Relaxed surfaces of Ni3InGa2 (P6/mmm)

Miller indices refer to the conventional cell with roughly a = 5.1 Å, c = 3.9 Å. A slab's termination, or an adsorbate's site, needn't be the most stable one. Unless it was free, the lattice is the bulk crystal's, which may come from another functional.

A (0001) slab (8 Ga, 4 In and 12 Ni atoms), relaxed in PBEsol with the first 12 atoms held:
24
Lattice="5.0971 0 0 -2.5485 4.4142 0 0 0 27.9907" pbc="T T F"
Ga 2.549 1.471 11.07
Ga 0 2.943 11.07
In 0 0 13.02
Ni 2.549 0 13.02
Ni -1.274 2.207 13.02
Ni 1.274 2.207 13.02
Ga 2.549 1.471 14.97
Ga 0 2.943 14.97
In 0 0 16.92
Ni 2.549 0 16.92
Ni -1.274 2.207 16.92
Ni 1.274 2.207 16.92
Ga 2.549 1.471 7.166
Ga 0 2.943 7.166
In 0 0 8.991
Ni 2.549 0 9.129
Ni -1.274 2.207 9.129
Ni 1.274 2.207 9.129
Ga 2.549 1.471 18.872
Ga 0 2.943 18.872
Ni 2.549 0 20.736
Ni -1.274 2.207 20.736
Ni 1.274 2.207 20.736
In 0 0 21.116

A (0001) slab (8 Ga, 4 In and 12 Ni atoms), relaxed in PBEsol:
24
Lattice="5.0971 0 0 -2.5485 4.4142 0 0 0 29.9408" pbc="T T F"
Ga 2.549 1.471 7.331
In 0 0 8.814
Ni -1.24 2.227 9.159
Ni 1.24 2.227 9.159
Ni 0 4.375 9.159
Ga 2.549 1.471 11.05
Ga 0 2.943 11.1
In 0 0 13.001
Ni 2.549 0.009 13.014
Ni 1.282 2.203 13.014
Ni 3.815 2.203 13.014
Ga 2.549 1.471 14.984
Ga 0 2.943 14.957
In 0 0 16.94
Ni -1.266 2.212 16.927
Ni 1.266 2.212 16.927
Ni 0 4.405 16.927
Ga 2.549 1.471 18.841
Ga 0 2.943 18.891
Ni 2.549 0.039 20.782
Ni 1.308 2.188 20.782
Ni 3.789 2.188 20.782
In 0 0 21.127
Ga 0 2.943 22.61

A (10-10) slab (8 Ga, 4 In and 12 Ni atoms), relaxed in PBEsol with the first 12 atoms held:
24
Lattice="3.9002 0 0 0 5.0971 0 0 0 30.5254" pbc="T T F"
Ni 0 0 11.584
In 0 2.549 11.584
Ga 1.95 0 13.056
Ni 0 1.274 13.791
Ni 0 3.823 13.791
Ga 1.95 2.549 14.527
In 0 0 15.998
Ni 0 2.549 15.998
Ga 1.95 2.549 17.47
Ni 0 1.274 18.206
Ni 0 3.823 18.206
Ga 1.95 0 18.941
In 0 0 7.025
Ni 0 2.549 7.305
Ga 1.95 2.549 8.641
Ni 0 1.255 9.367
Ni 0 3.842 9.367
Ga 1.95 0 10.124
Ni 0 0 20.436
In 0 2.549 20.387
Ga 1.95 0 21.989
Ni 0 1.286 22.583
Ni 0 3.811 22.583
Ga 1.95 2.549 23.085

A (20-21) slab (12 Ga, 6 In and 18 Ni atoms), relaxed in PBEsol:
36
Lattice="5.0971 0 0 2.5485 8.9628 0 0 0 24.5846" pbc="T T F"
Ga 5.1 7.944 7.229
In 2.55 5.784 7.37
Ni 1.268 1.055 7.608
Ni 3.832 1.054 7.608
Ni 5.098 5.657 7.606
Ga 5.099 3.088 7.791
Ga 2.551 2.434 9.07
Ni 1.297 4.495 9.321
Ni 3.803 4.495 9.322
In 2.55 8.865 9.442
Ni 5.099 8.957 9.446
Ga 5.097 6.507 9.842
Ga 2.55 5.801 11.022
In 5.097 3.374 11.235
Ni 2.549 3.401 11.285
Ni 3.83 7.851 11.386
Ni 6.365 7.852 11.385
Ga 2.548 0.96 11.671
Ga 5.098 0.26 12.914
Ni 1.267 2.332 13.199
Ni 3.829 2.332 13.199
Ni 2.548 6.782 13.3
In 5.097 6.809 13.35
Ga 2.547 4.382 13.562
Ga 5.097 3.676 14.742
Ni 5.095 1.226 15.139
In 2.547 1.318 15.143
Ni 3.8 5.688 15.264
Ni 6.391 5.689 15.262
Ga 2.547 7.749 15.515
Ga 5.095 7.095 16.794
Ni 1.28 0.166 16.976
Ni 3.814 0.166 16.976
Ni 5.096 4.526 16.978
In 2.547 4.399 17.215
Ga 5.095 2.24 17.355

A (10-11) slab (20 Ga, 10 In and 30 Ni atoms), relaxed in PBEsol:
60
Lattice="5.0971 0 0 0 11.7808 0 0 0 28.9538" pbc="T T F"
Ni 1.289 1.693 7.357
Ni 3.808 1.693 7.357
Ga 0 3.502 8.134
Ga 2.549 9.3 8.271
In 0 11.566 8.359
In 2.549 6.107 8.565
Ni 2.549 11.76 8.6
Ni 0 5.896 8.776
Ga 0 8.193 9.136
Ga 2.549 2.382 9.172
Ni 1.303 4.276 10.061
Ni 3.795 4.276 10.061
Ni 1.239 10.117 10.078
Ni 3.858 10.117 10.078
Ga 2.549 0.166 11.037
Ga 0 6.057 11.142
In 0 2.556 11.472
Ni 2.549 2.584 11.54
Ni 0 8.479 11.592
In 2.549 8.485 11.565
Ga 0 10.87 12.043
Ga 2.549 4.972 12.059
Ni 1.276 0.923 12.988
Ni 3.821 0.923 12.988
Ni 1.28 6.827 13.036
Ni 3.817 6.827 13.036
Ga 2.549 2.77 13.966
Ga 0 8.655 14.03
In 0 5.165 14.477
Ni 2.549 5.165 14.477
Ni 0 11.055 14.477
In 2.549 11.055 14.477
Ga 0 1.675 14.924
Ga 2.549 7.559 14.988
Ni 1.28 3.503 15.918
Ni 3.817 3.503 15.918
Ni 1.276 9.407 15.965
Ni 3.821 9.407 15.965
Ga 2.549 5.358 16.895
Ga 0 11.24 16.911
In 2.549 1.845 17.389
Ni 0 1.851 17.362
Ni 2.549 7.745 17.414
In 0 7.774 17.482
Ga 0 4.273 17.812
Ga 2.549 10.164 17.917
Ni 1.239 0.213 18.876
Ni 3.858 0.213 18.876
Ni 1.303 6.054 18.893
Ni 3.795 6.054 18.893
Ga 0 2.137 19.818
Ga 2.549 7.948 19.782
Ni 0 4.433 20.178
In 2.549 4.223 20.389
Ni 2.549 10.35 20.354
In 0 10.545 20.595
Ga 2.549 1.03 20.683
Ga 0 6.828 20.82
Ni 1.289 8.637 21.597
Ni 3.808 8.637 21.597

A (30-31) slab (32 Ga, 16 In and 48 Ni atoms), relaxed in PBEsol:
96
Lattice="5.0971 0 0 0 25.0111 0 0 0 25.3535" pbc="T T F"
In 0 0.306 7.153
Ni 2.549 25.001 7.335
Ga 0 18.471 7.916
Ga 2.549 22.606 7.869
Ga 2.549 5.907 7.962
Ni 1.283 8.001 7.977
Ni 3.814 8.001 7.977
Ni 1.274 20.582 7.979
Ni 3.823 20.582 7.979
Ga 0 10.011 8.066
In 0 3.689 8.417
In 2.549 16.356 8.405
Ni 2.549 3.72 8.686
Ni 0 16.279 8.658
Ga 2.549 9.679 9.094
Ni 1.252 11.719 9.199
Ni 3.845 11.719 9.199
Ga 0 22.166 9.221
Ni 1.254 24.239 9.2
Ni 3.843 24.239 9.2
Ga 2.549 1.344 9.264
Ga 0 13.771 9.273
In 0 7.151 9.953
Ni 2.549 7.303 9.969
In 2.549 19.72 9.954
Ni 0 19.808 9.954
Ga 2.549 13.31 10.499
Ni 1.295 15.39 10.539
Ni 3.802 15.39 10.539
Ga 0 0.781 10.649
Ni 1.256 2.869 10.638
Ni 3.842 2.869 10.638
Ga 2.549 4.934 10.744
Ga 0 17.447 10.733
In 0 10.912 11.244
Ni 2.549 10.943 11.206
In 2.549 23.412 11.241
Ni 0 23.45 11.277
Ga 2.549 8.597 12.003
Ga 2.549 16.932 11.996
Ni 1.269 19.023 12.027
Ni 3.828 19.023 12.027
Ga 0 21.107 12.005
Ga 0 4.428 12.063
Ni 1.274 6.511 12.05
Ni 3.823 6.511 12.05
In 0 14.586 12.624
Ni 2.549 14.586 12.622
Ni 0 2.102 12.732
In 2.549 2.102 12.73
Ni 1.274 10.177 13.303
Ni 3.823 10.177 13.303
Ga 2.549 12.26 13.29
Ga 2.549 20.592 13.348
Ni 1.28 22.676 13.326
Ni 3.817 22.676 13.326
Ga 0 8.091 13.35
Ga 0 24.767 13.358
Ni 0 5.745 14.147
In 2.549 5.775 14.11
Ni 2.549 18.249 14.077
In 0 18.286 14.112
Ga 0 11.753 14.61
Ga 2.549 24.252 14.62
Ni 1.293 13.819 14.715
Ni 3.804 13.819 14.715
Ga 2.549 15.906 14.704
Ni 1.254 1.298 14.815
Ni 3.843 1.298 14.815
Ga 0 3.377 14.855
Ni 0 9.385 15.385
In 2.549 9.537 15.4
Ni 2.549 21.89 15.4
In 0 21.979 15.4
Ga 2.549 2.917 16.08
Ga 0 15.343 16.089
Ga 2.549 19.533 16.132
Ni 1.296 4.969 16.155
Ni 3.801 4.969 16.155
Ni 1.294 17.459 16.154
Ni 3.803 17.459 16.154
Ga 0 7.008 16.259
Ni 2.549 0.408 16.696
Ni 0 12.968 16.667
In 0 0.332 16.948
In 2.549 12.998 16.937
Ga 2.549 6.677 17.287
Ni 1.266 8.686 17.376
Ni 3.831 8.686 17.376
Ga 0 10.78 17.392
Ni 1.274 21.117 17.374
Ni 3.823 21.117 17.374
Ga 2.549 23.227 17.437
Ga 0 19.093 17.484
Ni 0 16.698 18.018
In 2.549 16.382 18.201
